Trigonal CsGeO6Cl from first principles

This crystal was modelled from CsGeO6I (P312; itself a constructed crystal) by replacing I by Cl.

Method
The geometry is from r2SCAN (VASP, 520 eV cutoff) under symmetry constraints. Values from the hybrid HSE06 (VASP) and PBEsol (VASP) follow a separate relaxation.

Computing times, on virtual CPUs of a shared Intel Xeon server
Method | k-points | One run
r2SCAN (VASP) | 5×5×4 | not given
PBEsol (VASP) | 5×5×4 | not given
MS2 (GPAW) | 5×5×4 | 3.1 min on 2 CPUs
LC-ωPBE (VASP) | 3×3×2 | not given
HSE06 (VASP) | 3×3×3 | not given
One run is the wall time to compute the 9-atom cell from scratch, at fixed geometry with those k-points, plus any analysis of its bands, orbitals and charges, which differs between methods. Semilocal runs correct the energies, forces and stresses of HSE06 (VASP) for a coarse k-mesh, and a single run's time leaves them out.

The HSE06 k-mesh is coarse, which can put its gap about 0.05 eV off.

Structure
The crystal is trigonal (P312). Its primitive cell in JSON:
{"lattice_angstrom": [[4.7472, 0.0, 0.0], [-2.3736, 4.1112, 0.0], [0.0, 0.0, 6.8079]], "species": ["O", "O", "O", "O", "O", "O", "Ge", "Cl", "Cs"], "fractional": [[0.3928, 0.0321, 0.6456], [0.9679, 0.3607, 0.6456], [0.6393, 0.6072, 0.6456], [0.9679, 0.6072, 0.3544], [0.6393, 0.0321, 0.3544], [0.3928, 0.3607, 0.3544], [0.3333, 0.6667, 0.5], [0.6667, 0.3333, 0.5], [0.0, 0.0, 0.0]]}

Properties
Property | r2SCAN | HSE06 | PBEsol
Band gap (eV) | 2.41 | 4.20 | 1.83
Formation energy (eV/atom) | −0.572 | −0.459 | −0.630
Volume per atom (Å³) | 14.76 | 14.59 | 14.65
Mean static permittivity | n/a | n/a | 9.5

In r2SCAN the gap is indirect; the valence edge is mainly O p; the conduction edge is mainly O p and Cl s. LC-ωPBE typically makes a semiconductor's gap 4.5 eV too wide. The hybrid LC-ωPBE in the program VASP disagrees on the band gap, giving 9.61 eV. LDA in the program GPAW disagrees on the formation energy, giving −0.877 eV/atom.

Stability
At 0 K, PBEsol finds no imaginary vibration at the zone centre, though the machine-learned potential MACE-MPA-0 finds it unstable, with imaginary vibration at the zone centre (down to 92i cm⁻¹).